Relaxed surfaces of LiP8Ga6Sn2Na (P3m1)

Miller indices refer to the conventional cell with roughly a = 3.8 Å, c = 30.1 Å. A slab's termination, or an adsorbate's site, needn't be the most stable one. Unless it was free, the lattice is the bulk crystal's, which may come from another functional.

A (0001) slab (6 Ga, 1 Li, 1 Na, 8 P and 2 Sn atoms), relaxed in r2SCAN+rVV10 with the first 12 atoms held:
18
Lattice="3.8419 0 0 -1.9209 3.3272 0 0 0 42.4912" pbc="T T F"
P 1.921 1.109 12.142
Ga 0 0 12.906
P 0 0 15.284
Ga 0 2.218 16.062
Sn 0 2.218 18.725
P 1.921 1.109 19.969
Na 0 0 22.219
P 0 2.218 24.062
Ga 1.921 1.109 24.917
P 1.921 1.109 27.286
Ga 0 0 28.05
P 0 0 30.426
Li 0 0 7.604
P 0 2.218 8.862
Ga 1.921 1.109 9.798
Ga 0 2.218 31.198
Sn 0 2.218 33.862
P 0 0 35.028

A (11-20) slab (36 Ga, 6 Li, 6 Na, 48 P and 12 Sn atoms), relaxed in r2SCAN+rVV10:
108
Lattice="6.6543 0 0 0 30.159 0 0 0 24.4247" pbc="T T F"
P 4.397 4.777 7.2
P 6.568 7.878 7.173
P 4.284 19.892 7.207
P 6.465 22.942 7.175
P 6.483 27.66 7.176
P 4.617 12.535 7.268
P 2.308 1.452 7.418
Na 0.008 14.755 7.355
P 2.184 16.605 7.383
Sn 2.54 11.268 7.465
Sn 1.834 26.409 7.689
Ga 6.422 5.643 7.848
Ga 1.938 8.666 7.834
Li 0.467 29.995 7.758
Ga 4.227 2.557 7.88
Ga 4.112 17.684 7.902
Ga 6.319 20.723 7.859
Ga 1.788 23.741 7.931
Na 3.398 14.609 9.132
Li 3.454 0.042 9.19
Ga 5.653 8.633 9.247
Sn 5.581 11.278 9.202
P 1.169 12.499 9.232
Ga 5.566 23.762 9.23
Sn 5.557 26.435 9.184
P 5.683 1.439 9.326
Ga 1.25 2.317 9.295
Ga 3.429 5.429 9.251
P 5.563 16.572 9.341
Ga 1.135 17.406 9.313
Ga 3.336 20.551 9.272
P 3.333 27.67 9.261
P 1.205 4.693 9.377
P 3.434 7.808 9.368
P 1.115 19.79 9.38
P 3.354 22.924 9.39
P 4.518 4.693 11.215
P 0.064 7.845 11.222
Sn 2.28 11.288 11.224
P 4.52 12.482 11.228
P 4.427 19.8 11.227
P 6.635 22.975 11.211
Sn 2.216 26.452 11.249
P 6.627 27.627 11.204
Li 0.1 0.004 11.313
P 2.322 1.455 11.264
Ga 4.55 2.308 11.264
Ga 0.081 5.463 11.3
Ga 2.285 8.624 11.285
Na 0.038 14.636 11.269
P 2.227 16.548 11.252
Ga 4.432 17.411 11.289
Ga 6.642 20.586 11.298
Ga 2.203 23.769 11.3
Li 3.427 0.004 13.112
Ga 3.408 5.463 13.124
Ga 5.612 8.624 13.139
Ga 1.105 17.411 13.135
Ga 3.315 20.586 13.127
Ga 5.53 23.769 13.125
P 5.649 1.455 13.161
Ga 1.223 2.308 13.16
P 1.191 4.693 13.209
P 3.391 7.845 13.203
Sn 5.607 11.288 13.201
P 1.193 12.482 13.197
Na 3.366 14.636 13.155
P 5.554 16.548 13.172
P 1.1 19.8 13.198
P 3.307 22.975 13.213
Sn 5.543 26.452 13.175
P 3.3 27.627 13.22
P 4.532 4.693 15.048
P 4.442 19.79 15.045
P 0.026 22.924 15.035
P 2.355 1.439 15.099
Ga 4.578 2.317 15.13
P 0.107 7.808 15.057
P 2.236 16.572 15.084
Ga 4.462 17.406 15.112
Li 0.127 0.042 15.235
Ga 0.102 5.429 15.174
Ga 2.326 8.633 15.178
Sn 2.254 11.278 15.222
P 4.496 12.499 15.193
Ga 0.009 20.551 15.153
Ga 2.239 23.762 15.195
Sn 2.23 26.435 15.241
P 0.006 27.67 15.163
Na 0.071 14.609 15.293
Ga 0.9 2.557 16.545
Ga 0.784 17.684 16.523
Ga 5.115 23.741 16.493
Ga 3.095 5.643 16.576
Ga 5.266 8.666 16.591
Ga 2.991 20.723 16.566
Sn 5.161 26.409 16.736
Li 3.794 29.995 16.666
P 5.635 1.452 17.007
Sn 5.868 11.268 16.96
P 5.511 16.605 17.042
Na 3.335 14.755 17.07
P 1.07 4.777 17.225
P 1.29 12.535 17.157
P 0.957 19.892 17.217
P 3.156 27.66 17.248
P 3.241 7.878 17.251
P 3.138 22.942 17.25

A (0001) slab (6 Ga, 1 Li, 1 Na, 8 P and 2 Sn atoms), relaxed in r2SCAN+rVV10 with the first 12 atoms held:
18
Lattice="3.8419 0 0 -1.9209 3.3272 0 0 0 42.7295" pbc="T T F"
P 1.921 1.109 12.478
Ga 0 0 13.241
P 0 0 15.618
Ga 0 2.218 16.393
Sn 0 2.218 19.06
P 0 0 20.273
Li 0 0 22.76
P 0 2.218 24.242
Ga 1.921 1.109 25.122
P 1.921 1.109 27.493
Ga 0 0 28.256
P 0 0 30.634
Na 0 0 7.409
P 0 2.218 9.244
Ga 1.921 1.109 10.117
Ga 0 2.218 31.415
Sn 0 2.218 34.067
P 1.921 1.109 35.232

A (0 1 -1 12) slab (36 Ga, 6 Li, 6 Na, 48 P and 12 Sn atoms), relaxed in r2SCAN+rVV10 with the first 42 atoms held:
108
Lattice="3.8419 0 0 0 50.0364 0 0 0 26.6541" pbc="T T F"
Sn 0 44.446 11.103
Ga 1.921 15.205 11.174
P 0 38.832 11.175
Ga 1.921 40.186 11.222
P 0 21.968 11.421
Li 1.921 26.122 11.441
Na 1.921 0.941 11.657
Ga 0 6.992 12.847
P 0 48.736 12.784
P 1.921 5.591 12.86
P 1.921 30.555 12.933
Ga 0 31.97 12.899
P 1.921 11.075 12.961
Ga 0 12.42 13.021
P 1.921 36.054 13.013
P 1.921 16.507 13.13
Sn 1.921 22.122 13.057
Ga 0 37.399 13.072
Sn 1.921 47.101 13.108
Ga 0 17.86 13.18
P 1.921 41.487 13.18
Ga 0 42.841 13.228
P 1.921 24.623 13.426
Li 0 28.777 13.447
Na 0 3.596 13.663
P 1.921 1.355 14.789
P 0 8.246 14.866
Ga 1.921 9.647 14.852
P 0 33.21 14.938
Ga 1.921 34.625 14.904
P 0 13.73 14.967
Ga 1.921 15.075 15.026
P 0 38.709 15.018
P 0 19.162 15.135
Sn 0 24.777 15.062
Ga 1.921 40.054 15.077
Sn 0 49.756 15.114
Ga 1.921 20.514 15.185
P 0 44.142 15.186
Ga 1.921 45.496 15.233
P 0 27.278 15.432
Li 1.921 31.432 15.452
Li 1.921 18.396 6.929
P 0 16.643 7.357
Na 1.921 44.929 7.973
P 1.921 0.203 8.748
P 1.921 5.687 8.727
P 1.921 30.634 8.788
Sn 1.921 41.432 8.791
P 1.921 11.073 8.901
P 1.921 25.207 8.925
P 0 43.186 8.91
Sn 1.921 16.682 8.995
P 1.921 36.026 8.958
Ga 0 1.391 9.212
Ga 0 26.394 9.348
Ga 0 6.792 9.369
P 1.921 19.271 9.379
Ga 0 31.747 9.435
Ga 0 12.179 9.536
Li 0 23.547 9.475
Ga 0 37.134 9.599
Na 0 48.347 9.739
Ga 1.921 4.431 10.746
P 0 3.017 10.848
Ga 1.921 29.404 10.814
P 1.921 46.103 10.761
Ga 1.921 9.822 10.938
P 0 8.461 10.971
Sn 0 19.432 10.997
P 0 27.99 10.998
P 0 33.428 11.027
Ga 1.921 34.789 10.996
P 0 13.866 11.137
Na 1.921 6.328 15.798
P 0 4.086 16.777
P 1.921 10.89 16.847
Ga 0 12.26 16.866
P 1.921 35.826 16.943
Ga 0 37.243 16.937
P 1.921 16.406 16.982
P 1.921 41.393 17.037
Sn 1.921 2.501 17.087
Ga 0 17.752 17.083
P 1.921 21.856 17.146
Sn 1.921 27.559 17.057
Ga 0 42.741 17.142
P 1.921 46.832 17.183
Ga 0 23.207 17.25
Li 0 34.25 17.285
Ga 0 48.186 17.293
P 1.921 30.055 17.643
Na 0 9.148 18.095
Ga 1.921 14.57 18.424
Ga 1.921 39.564 18.478
Ga 1.921 20.049 18.611
P 1.921 7.006 18.73
Ga 1.921 45.032 18.663
Ga 1.921 0.463 18.759
Ga 1.921 25.51 18.762
Sn 0 5.485 19
P 0 13.437 18.967
P 0 38.42 19.021
P 0 18.911 19.17
Sn 0 29.383 19.245
P 0 43.895 19.229
P 0 24.357 19.34
P 0 49.348 19.361

A (11-21) slab (36 Ga, 6 Li, 6 Na, 48 P and 12 Sn atoms), relaxed in r2SCAN+rVV10 with the first 40 atoms held:
108
Lattice="6.6543 0 0 3.3272 30.2201 0 0 0 26.1793" pbc="T T F"
Sn 2.218 11.014 11.022
P 4.436 12.256 11.101
Na 6.654 14.5 11.244
P 2.218 16.34 11.361
Ga 4.436 17.193 11.416
P 4.436 19.558 11.566
Ga 6.654 20.32 11.615
P 6.654 22.692 11.766
Ga 8.872 23.465 11.815
Sn 8.872 26.127 11.985
P 6.654 27.337 12.062
Li 6.654 29.82 12.22
P 5.545 1.078 12.314
Ga 1.109 1.957 12.37
P 1.109 4.323 12.521
Ga 3.327 5.085 12.569
P 3.327 7.457 12.72
Ga 5.545 8.234 12.77
Sn 5.545 10.892 12.939
P 7.763 12.133 13.018
Na 3.327 14.378 13.161
P 5.545 16.218 13.278
Ga 7.763 17.071 13.333
P 7.763 19.436 13.483
Ga 3.327 20.198 13.532
P 3.327 22.569 13.683
Ga 5.545 23.343 13.732
Sn 5.545 26.005 13.902
P 3.327 27.215 13.979
Li 3.327 29.698 14.137
P 2.218 0.956 14.231
Ga 4.436 1.835 14.287
P 4.436 4.2 14.438
Ga 6.654 4.963 14.486
P 6.654 7.335 14.637
Ga 2.218 8.112 14.687
Sn 2.218 10.769 14.856
P 4.436 12.011 14.935
Na 6.654 14.256 15.078
P 2.218 16.096 15.195
P 2.224 16.581 7.492
P 4.295 19.903 7.532
Na 6.921 14.642 7.563
P 6.471 22.957 7.713
P 6.482 27.633 8.023
Ga 4.13 17.654 8.059
Ga 6.331 20.693 8.22
P 5.554 1.336 8.477
P 0.992 4.672 8.494
Ga 8.464 23.692 8.485
Sn 8.498 26.372 8.451
P 3.17 7.786 8.68
Li 7.028 29.963 8.698
Ga 0.817 2.41 9.011
Ga 3.02 5.506 9.174
Sn 5.695 11.198 9.153
P 7.835 12.403 9.193
Na 3.279 14.541 9.332
Ga 5.196 8.56 9.373
P 5.565 16.442 9.418
Ga 7.802 17.278 9.449
Ga 3.355 20.409 9.643
P 7.783 19.651 9.663
Ga 5.595 23.623 9.838
P 3.379 22.771 9.874
Sn 5.569 26.293 9.961
P 3.342 27.515 10.101
Li 3.359 30.056 10.183
P 2.267 1.207 10.39
Ga 4.492 2.076 10.408
P 4.46 4.441 10.619
Ga 6.688 5.184 10.591
P 6.692 7.552 10.817
Ga 2.258 8.374 10.803
Ga 4.45 16.917 15.279
P 4.457 19.297 15.381
Ga 6.685 20.041 15.498
P 6.707 22.412 15.57
Ga 8.924 23.249 15.714
Sn 8.896 25.913 15.93
P 6.669 27.141 15.946
P 5.591 0.836 16.156
Ga 1.162 1.7 16.249
Li 6.681 29.669 16.186
P 1.129 4.076 16.34
Ga 3.359 4.805 16.456
P 3.372 7.185 16.533
Ga 5.592 8.04 16.655
Ga 7.436 17.117 16.704
Sn 5.518 10.691 16.886
P 7.764 11.901 16.917
Ga 3.004 20.143 16.945
P 5.52 16.002 17.138
Ga 5.14 23.147 17.068
Na 3.456 14.057 17.252
Sn 5.172 25.801 17.442
P 7.623 19.274 17.531
Li 3.697 29.386 17.645
Ga 4.137 1.849 17.677
P 3.145 22.323 17.739
Ga 6.333 4.934 17.907
P 3.153 26.992 18.025
P 2.221 0.716 18.069
Ga 1.852 7.918 18.106
Sn 2.531 10.486 18.446
P 4.306 4.028 18.476
P 6.47 7.13 18.697
P 4.494 11.804 18.904

A (11-21) slab (36 Ga, 6 Li, 6 Na, 48 P and 12 Sn atoms), relaxed in r2SCAN+rVV10 with the first 40 atoms held:
108
Lattice="6.6543 0 0 3.3272 30.2201 0 0 0 26.1793" pbc="T T F"
Sn 2.218 11.014 11.022
P 4.436 12.256 11.101
Na 6.654 14.5 11.244
P 2.218 16.34 11.361
Ga 4.436 17.193 11.416
P 4.436 19.558 11.566
Ga 6.654 20.32 11.615
P 6.654 22.692 11.766
Ga 8.872 23.465 11.815
Sn 8.872 26.127 11.985
P 6.654 27.337 12.062
Li 6.654 29.82 12.22
P 5.545 1.078 12.314
Ga 1.109 1.957 12.37
P 1.109 4.323 12.521
Ga 3.327 5.085 12.569
P 3.327 7.457 12.72
Ga 5.545 8.234 12.77
Sn 5.545 10.892 12.939
P 7.763 12.133 13.018
Na 3.327 14.378 13.161
P 5.545 16.218 13.278
Ga 7.763 17.071 13.333
P 7.763 19.436 13.483
Ga 3.327 20.198 13.532
P 3.327 22.569 13.683
Ga 5.545 23.343 13.732
Sn 5.545 26.005 13.902
P 3.327 27.215 13.979
Li 3.327 29.698 14.137
P 2.218 0.956 14.231
Ga 4.436 1.835 14.287
P 4.436 4.2 14.438
Ga 6.654 4.963 14.486
P 6.654 7.335 14.637
Ga 2.218 8.112 14.687
Sn 2.218 10.769 14.856
P 4.436 12.011 14.935
Na 6.654 14.256 15.078
P 2.218 16.096 15.195
P 2.226 16.568 7.51
P 4.292 19.905 7.532
Na 6.924 14.591 7.566
P 6.471 22.961 7.713
P 6.481 27.631 8.017
Ga 4.13 17.657 8.062
Ga 6.327 20.699 8.219
Sn 8.504 26.375 8.439
P 5.565 1.338 8.489
P 0.998 4.683 8.498
Ga 8.464 23.701 8.485
P 3.175 7.8 8.689
Li 7.028 29.959 8.701
Ga 0.825 2.428 9.019
Sn 5.617 11.287 9.027
Ga 3.026 5.528 9.177
P 7.832 12.399 9.209
Na 3.287 14.494 9.336
Ga 5.198 8.64 9.362
P 5.561 16.439 9.416
Ga 7.796 17.281 9.457
Ga 3.354 20.412 9.644
P 7.782 19.653 9.66
Ga 5.594 23.626 9.839
P 3.378 22.774 9.873
Sn 5.57 26.297 9.959
P 3.339 27.512 10.104
Li 3.368 30.049 10.199
P 2.269 1.207 10.393
Ga 4.491 2.087 10.414
P 4.464 4.449 10.619
Ga 6.688 5.206 10.593
P 6.68 7.573 10.807
Ga 2.252 8.377 10.804
Ga 4.449 16.921 15.276
P 4.457 19.299 15.382
Ga 6.685 20.046 15.497
P 6.706 22.415 15.572
Ga 8.924 23.252 15.714
Sn 8.897 25.915 15.932
P 6.665 27.137 15.944
P 5.592 0.835 16.154
Ga 1.161 1.706 16.245
Li 6.686 29.661 16.169
P 1.13 4.077 16.342
Ga 3.361 4.807 16.456
P 3.373 7.184 16.535
Ga 5.592 8.04 16.653
Ga 7.441 17.123 16.705
Sn 5.511 10.692 16.884
P 7.757 11.903 16.915
Ga 3.003 20.148 16.947
P 5.521 16.006 17.135
Ga 5.139 23.155 17.069
Na 3.46 14.042 17.247
P 7.621 19.279 17.531
Sn 5.176 25.801 17.455
Li 3.694 29.377 17.641
Ga 4.142 1.855 17.674
P 3.145 22.326 17.739
Ga 6.336 4.939 17.91
P 3.149 26.986 18.032
P 2.228 0.714 18.06
Ga 1.851 7.923 18.103
Sn 2.521 10.492 18.448
P 4.309 4.028 18.478
P 6.47 7.134 18.697
P 4.491 11.798 18.907
